Relaxed structures: Fm-3m NdN(100) on R-3c Al2O3(11-23)

3 cells of NdN(100) on 1 of Al2O3(11-23), with [001] along [01-1-1]; the film is strained by +3.9% and −1.7% in the plane and −0.4% along its normal. The learned potential PET-MAD placed the film on the substrate, for up to three pairs of terminations. DFT then relaxed up to 6 Å on each side of the interface, with the rest of the substrate held and the rest of the film rigid, and the same atoms of each slab alone.

The strained slab of Fm-3m NdN(100) alone (27 N and 27 Nd atoms), relaxed in r2SCAN+rVV10:
54
Lattice="5.1145 0 0 2.2049 7.9246 0 0 0 34.56" pbc="T T F"
Nd 4.073 0.022 7.103
Nd 1.398 2.663 7.103
Nd 3.838 5.305 7.102
N 1.515 0.221 7.192
N 3.955 2.863 7.192
N 6.394 5.504 7.192
N 4.07 0.084 9.536
N 1.395 2.725 9.535
N 3.835 5.367 9.535
Nd 1.512 0.062 9.587
Nd 3.951 2.704 9.587
Nd 6.391 5.345 9.587
N 1.513 0.08 12.157
Nd 4.07 0.08 12.157
Nd 1.395 2.721 12.157
N 3.953 2.721 12.157
Nd 3.835 5.363 12.157
N 6.393 5.363 12.157
Nd 1.513 0.08 14.72
N 4.07 0.08 14.72
N 1.395 2.721 14.72
Nd 3.953 2.721 14.72
N 3.835 5.363 14.72
Nd 6.393 5.363 14.72
N 1.513 0.08 17.282
Nd 4.07 0.08 17.282
Nd 1.395 2.721 17.282
N 3.953 2.721 17.282
Nd 3.835 5.363 17.282
N 6.393 5.363 17.282
Nd 1.513 0.08 19.845
N 4.07 0.08 19.845
N 1.395 2.721 19.845
Nd 3.953 2.721 19.845
N 3.835 5.363 19.845
Nd 6.393 5.363 19.845
N 1.513 0.08 22.408
Nd 4.07 0.08 22.408
Nd 1.395 2.721 22.408
N 3.953 2.721 22.408
Nd 3.835 5.363 22.408
N 6.393 5.363 22.408
Nd 1.514 0.081 25.051
Nd 3.953 2.723 25.051
Nd 6.393 5.364 25.051
N 4.072 0.083 25.151
N 1.398 2.725 25.151
N 3.838 5.366 25.151
N 1.518 0.077 27.51
N 3.957 2.719 27.51
N 6.397 5.36 27.51
Nd 4.072 0.081 27.62
Nd 1.398 2.723 27.62
Nd 3.837 5.364 27.62
